Relaxed point defects in Sm3Ni3Sb4 (I-43d)

Each is one defect in a periodic cell, named by the atoms that it adds and removes. Nearby atoms may have rearranged, and its site needn't be the most stable one. Unless it was free, the lattice is the bulk crystal's, which may come from another functional.

One Ni vacancy (Ni17Sb24Sm18), relaxed in r2SCAN:
59
Lattice="0 -9.5602 0 -14.3404 4.7801 -4.7801 -28.6807 0 -19.1205" pbc="T T T"
Sb -39.953 1.712 -22.187
Sm -39.407 -4.78 -21.511
Sm -37.078 0 -21.511
Sb -36.592 -3.021 -20.795
Sm -33.488 -2.494 -20.435
Sb -32.72 -5.496 -19.752
Sb -34.112 0.638 -19.792
Sm -35.823 3.705 -19.224
Ni -31.057 -3.564 -19.123
Sm -31.059 1.219 -19.103
Sb -27.993 -8.878 -18.441
Sb -29.359 -5.456 -18.443
Sm -28.686 -2.384 -17.916
Ni -33.469 2.376 -17.898
Sb -31.763 -1.706 -17.44
Sm -32.233 -4.78 -16.73
Ni -27.486 -4.78 -16.73
Ni -29.878 0 -16.73
Sb -25.613 -6.492 -16.054
Ni -23.914 -2.388 -15.514
Sm -28.686 2.384 -15.545
Sb -29.359 -4.104 -15.018
Sb -27.993 -0.683 -15.02
Ni -21.502 -5.948 -14.326
Sm -26.286 -3.595 -14.335
Ni -26.296 1.192 -14.344
Sb -23.208 -4.071 -13.656
Sb -24.569 -0.681 -13.647
Sm -23.913 2.407 -13.169
Sb -20.86 -7.841 -12.588
Ni -25.094 -4.78 -11.95
Sm -20.316 -4.78 -11.95
Ni -22.701 0 -11.95
Sb -20.86 -1.719 -11.313
Sb -17.423 -3.074 -11.241
Ni -19.129 -7.156 -10.782
Sm -16.718 -5.999 -9.577
Ni -21.502 -3.612 -9.574
Ni -16.717 -1.217 -9.558
Sb -18.379 0.716 -8.929
Sb -19.771 4.142 -8.889
Ni -14.335 -7.174 -8.362
Sm -19.148 -2.286 -8.246
Sb -16.063 -3.083 -7.851
Sb -12.638 -1.71 -7.853
Sm -13.145 -4.78 -7.17
Sm -15.565 0 -7.17
Sb -12.638 1.71 -6.487
Sb -16.063 3.083 -6.489
Sm -9.572 -7.187 -5.951
Ni -14.335 -2.386 -5.978
Sb -10.228 -4.099 -5.473
Sb -8.868 -0.71 -5.464
Ni -11.955 -5.972 -4.776
Sm -11.945 -1.185 -4.786
Sm -7.143 -3.705 -4.676
Ni -9.574 -2.392 -3.607
Sb -7.911 -6.539 -3.106
Ni -3.59 0 -2.39
